Relaxed surfaces of CuAlSe2 (P-4m2)

Miller indices refer to the conventional cell with roughly a = 3.9 Å, c = 5.5 Å. A slab's termination, or an adsorbate's site, needn't be the most stable one. Unless it was free, the lattice is the bulk crystal's, which may come from another functional.

A (001) slab (6 Al, 6 Cu and 12 Se atoms), relaxed in r2SCAN+rVV10:
24
Lattice="5.4659 0 0 0 5.4659 0 0 0 30.9564" pbc="T T F"
Cu 0 0 8.185
Se 1.563 1.563 8.33
Se 3.903 3.903 8.33
Al 2.733 0 9.786
Al 0 2.733 9.786
Se 4.122 1.344 11.238
Se 1.344 4.122 11.238
Cu 2.733 2.733 12.6
Cu 0 0 12.686
Se 1.381 1.381 14.05
Se 4.085 4.085 14.05
Al 2.733 0 15.478
Al 0 2.733 15.478
Se 4.114 1.352 16.906
Se 1.352 4.114 16.906
Cu 2.733 2.733 18.271
Cu 0 0 18.357
Se 1.389 1.389 19.719
Se 4.077 4.077 19.719
Al 2.733 0 21.17
Al 0 2.733 21.17
Se 4.296 1.17 22.626
Se 1.17 4.296 22.626
Cu 2.733 2.733 22.771

A (001) slab (8 Al, 8 Cu and 16 Se atoms), relaxed in r2SCAN+rVV10 with the first 10 atoms held:
32
Lattice="5.4659 0 0 0 5.4659 0 0 0 36.5619" pbc="T T F"
Al 2.733 0 15.478
Al 0 2.733 15.478
Se 4.099 1.366 16.876
Se 1.366 4.099 16.876
Cu 0 0 18.281
Cu 2.733 2.733 18.281
Se 1.366 1.366 19.686
Se 4.099 4.099 19.686
Al 2.733 0 21.084
Al 0 2.733 21.084
Cu 0 0 8.186
Se 1.563 1.563 8.33
Se 3.903 3.903 8.33
Al 2.733 0 9.786
Al 0 2.733 9.786
Se 4.122 1.344 11.238
Se 1.344 4.122 11.238
Cu 2.733 2.733 12.6
Cu 0 0 12.686
Se 1.381 1.381 14.05
Se 4.085 4.085 14.05
Se 4.114 1.352 22.512
Se 1.352 4.114 22.512
Cu 2.733 2.733 23.876
Cu 0 0 23.962
Se 1.389 1.389 25.324
Se 4.077 4.077 25.324
Al 2.733 0 26.776
Al 0 2.733 26.776
Se 4.296 1.17 28.231
Se 1.17 4.296 28.231
Cu 2.733 2.733 28.376
